Relaxed structures from a DFT study of the aqueous equilibrium [CrCl2(H2O)4]⁺ ⇌ [CrCl2(OH)(H2O)3] + H⁺

They can include metastable forms and fragments. Learned potentials proposed many of the starting structures.

A dissolved species (2 Cl, 1 Cr, 8 H and 4 O atoms, charge +1, quartet), relaxed in B3LYP-D4 in a continuum of water:
15
pbc="F F F"
Cr 0.115 0.028 -0.03
Cl 0.399 -2.066 -0.952
Cl -0.162 2.127 0.88
O -0.769 -0.796 1.598
O 1.063 0.85 -1.63
O 1.929 -0.126 0.877
O -1.665 0.206 -0.987
H -1.394 -0.235 2.091
H 0.831 1.77 -1.849
H -2.137 -0.621 -1.191
H 2.243 -1.027 1.071
H -2.319 0.806 -0.587
H 2.055 0.391 1.692
H -1.208 -1.657 1.479
H 1.019 0.349 -2.463

A dissolved species (2 Cl, 1 Cr, 8 H and 4 O atoms, charge +1, quartet), relaxed in B3LYP-D4 in a continuum of water:
15
pbc="F F F"
Cr -0.082 -0.008 -0.029
Cl 0.285 -2.112 -0.895
Cl -0.463 2.098 0.83
O -2.011 -0.091 -0.669
O 1.843 0.073 0.608
O -0.646 -0.825 1.742
O 0.418 0.821 -1.815
H -2.644 0.482 -0.201
H 2.246 0.956 0.685
H -0.528 -0.267 2.53
H 1.008 0.304 -2.391
H -2.416 -0.976 -0.702
H 0.776 1.726 -1.793
H -0.273 -1.697 1.964
H 2.487 -0.484 0.135

A dissolved species (2 Cl, 1 Cr, 8 H and 4 O atoms, charge +1, quartet), relaxed in B3LYP-D4 in a continuum of water:
15
pbc="F F F"
Cr -0.565 -0.066 0.154
Cl -1.819 0.934 1.793
Cl -2.225 -1.402 -0.692
O 0.035 -1.48 1.485
O 1.02 1.144 0.669
O 0.771 -0.929 -1.152
O -1.037 1.354 -1.222
H 0.062 -1.22 2.423
H 0.889 -1.905 1.291
H 0.92 1.648 1.496
H 1.898 0.725 0.71
H 0.392 -1.509 -1.836
H 1.383 -0.328 -1.613
H -0.332 1.991 -1.433
H -1.392 1.041 -2.072

A dissolved species (2 Cl, 1 Cr, 8 H and 4 O atoms, charge +1, quartet), relaxed in B3LYP-D4 in a continuum of water:
15
pbc="F F F"
Cr -0.049 0.456 -0.37
Cl 0.013 0.57 -2.658
Cl -0.362 2.693 0.015
O 0.091 -1.595 -0.499
O 0.061 0.145 1.664
O -2.064 0.194 -0.332
O 1.976 0.625 -0.317
H 0.313 -1.947 -1.379
H 0.694 -2.032 0.128
H -0.414 -0.63 2.015
H -0.2 0.898 2.222
H -2.372 -0.711 -0.146
H -2.568 0.785 0.255
H 2.409 0.273 0.48
H 2.471 0.276 -1.079

A dissolved species with 12 outer waters (2 Cl, 1 Cr, 32 H and 16 O atoms, charge +1, quartet), relaxed in B3LYP-D4 in a continuum of water:
51
pbc="F F F"
Cr -0.204 0.294 -1.189
Cl 0.127 -1.918 -1.974
Cl -0.45 2.523 -0.425
O -2.194 0.089 -1.241
O 1.801 0.569 -1.107
O -0.23 -0.365 0.678
O -0.264 0.899 -3.107
H -2.653 -0.033 -0.351
H 2.115 1.228 -0.433
H 0.449 -0.012 1.328
H 0.463 0.527 -3.68
H -2.556 -0.591 -1.874
H -0.333 1.876 -3.301
H -0.265 -1.343 0.843
H 2.339 -0.254 -0.954
O -0.874 0.764 3.928
H -0.963 0.88 4.885
H -1.286 -0.112 3.721
O -3.422 -0.078 1.092
H -3.176 0.802 1.468
H -3 -0.709 1.717
O 1.457 0.464 2.508
H 1.873 1.261 2.115
H 0.757 0.743 3.142
O 1.645 -0.292 -4.547
H 2.525 0.075 -4.366
H 1.642 -1.153 -4.095
O 2.645 2.308 0.807
H 3.596 2.494 0.855
H 2.217 3.172 0.693
O -2.404 2.279 2.153
H -1.79 2.437 1.41
H -1.851 1.832 2.835
O -2.051 -1.58 3.057
H -2.529 -2.14 3.687
H -1.385 -2.164 2.625
O 2.449 -2.127 2.073
H 2.193 -1.212 2.322
H 2.766 -2.04 1.149
O 3.074 -1.762 -0.657
H 2.469 -2.336 -1.161
H 3.955 -1.915 -1.035
O -0.544 3.523 -3.529
H 0.213 3.944 -3.968
H -0.487 3.813 -2.601
O -0.111 -2.873 1.607
H 0.856 -2.752 1.812
H -0.181 -3.653 1.037
O -3.007 -1.784 -2.976
H -2.135 -2.184 -3.144
H -3.279 -1.415 -3.832

A dissolved species (2 Cl, 1 Cr, 7 H and 4 O atoms, quartet), relaxed in B3LYP-D4 in a continuum of water:
14
pbc="F F F"
Cr -0.081 0.263 0.171
Cl 1.735 1.273 -0.931
Cl -1.912 -0.949 1.018
O -0.614 1.867 0.99
O -1.189 0.613 -1.536
O 1.071 -0.191 1.81
O 0.601 -1.574 -0.619
H -0.045 2.603 0.716
H -1.864 -0.056 -1.743
H -0.664 0.733 -2.346
H 0.825 0.312 2.605
H 1.083 -1.127 2.075
H -0.078 -2.25 -0.781
H 1.133 -1.518 -1.43

A dissolved species (2 Cl, 1 Cr, 7 H and 4 O atoms, quartet), relaxed in B3LYP-D4 in a continuum of water:
14
pbc="F F F"
Cr 0.137 -0.246 -0.198
Cl 1.782 0.873 1.052
Cl -1.727 -1.279 -1.205
O -0.265 -1.379 1.481
O 1.347 -1.5 -0.898
O -1.214 1.245 0.447
O 0.443 0.952 -1.837
H -0.077 -0.952 2.335
H -1.176 -1.715 1.536
H 2.234 -1.373 -0.528
H -1.009 1.683 1.291
H -2.148 0.979 0.496
H 1.295 0.8 -2.281
H 0.379 1.911 -1.691

A dissolved species (2 Cl, 1 Cr, 7 H and 4 O atoms, quartet), relaxed in B3LYP-D4 in a continuum of water:
14
pbc="F F F"
Cr -0.07 0.292 0.484
Cl -0.577 2.511 0.981
Cl -1.287 -0.626 2.241
O 0.437 -1.593 -0.262
O -1.8 0.107 -0.731
O 1.594 0.277 1.35
O 0.817 0.969 -1.289
H -0.299 -2.203 -0.437
H 1.616 0.48 -1.553
H 1.543 0.581 2.269
H -1.639 -0.096 -1.667
H 1.075 1.907 -1.266
H -2.468 -0.531 -0.428
H 1.058 -2.077 0.308

A dissolved species (2 Cl, 1 Cr, 7 H and 4 O atoms, quartet), relaxed in B3LYP-D4 in a continuum of water:
14
pbc="F F F"
Cr -0.004 0.105 0.362
Cl 1.78 1.665 0.592
Cl -0.865 0.402 2.503
O -1.311 -1.177 -0.098
O -1.175 1.609 -0.405
O 0.743 -0.255 -1.555
O 1.26 -1.384 1.003
H 0.809 -2.178 1.337
H -0.691 2.35 -0.81
H 1.269 0.467 -1.939
H -1.963 -1.305 0.607
H 1.907 -1.131 1.683
H -1.826 1.313 -1.063
H 0.068 -0.484 -2.216

A dissolved species with 12 outer waters (2 Cl, 1 Cr, 31 H and 16 O atoms, quartet), relaxed in B3LYP-D4 in a continuum of water:
50
pbc="F F F"
Cr 1.067 -0.103 0.285
Cl 3.043 0.818 -0.637
Cl -0.87 -1.224 1.189
O 0.403 1.597 0.841
O 0.191 0.114 -1.519
O 1.988 -0.303 2.098
O 1.729 -2.012 -0.222
H 0.79 2.375 0.387
H -0.764 -0.16 -1.578
H 0.643 -0.319 -2.302
H 1.535 0.214 2.812
H 2.125 -1.237 2.399
H 1.019 -2.655 -0.528
H 2.438 -2.054 -0.914
O 0.629 1.574 3.499
H -0.268 1.291 3.762
H 0.524 1.758 2.524
O -2.118 2.322 1.053
H -2.381 1.923 1.906
H -1.179 1.984 0.92
O -2.364 -0.742 -1.601
H -2.286 -1.11 -0.7
H -2.894 0.093 -1.488
O -3.583 1.616 -1.129
H -4.519 1.575 -0.879
H -3.101 1.881 -0.302
O 1.048 4.12 -0.282
H 0.245 4.502 0.149
H 1.796 4.556 0.151
O -0.065 -3.781 -1.028
H -0.487 -3.428 -1.85
H -0.772 -3.769 -0.365
O 2.487 -2.939 2.313
H 1.787 -3.493 2.69
H 2.263 -2.861 1.36
O -2.115 0.722 3.42
H -2.767 0.318 4.013
H -1.823 0 2.826
O 3.543 -1.888 -2.225
H 4.341 -2.436 -2.283
H 3.843 -0.997 -1.961
O -1.336 4.937 0.883
H -1.217 5.319 1.766
H -1.697 4.028 1.042
O 1.207 -1.138 -3.629
H 0.481 -1.799 -3.634
H 2.002 -1.595 -3.289
O -1.14 -2.595 -3.252
H -1.708 -3.076 -3.873
H -1.715 -1.924 -2.816
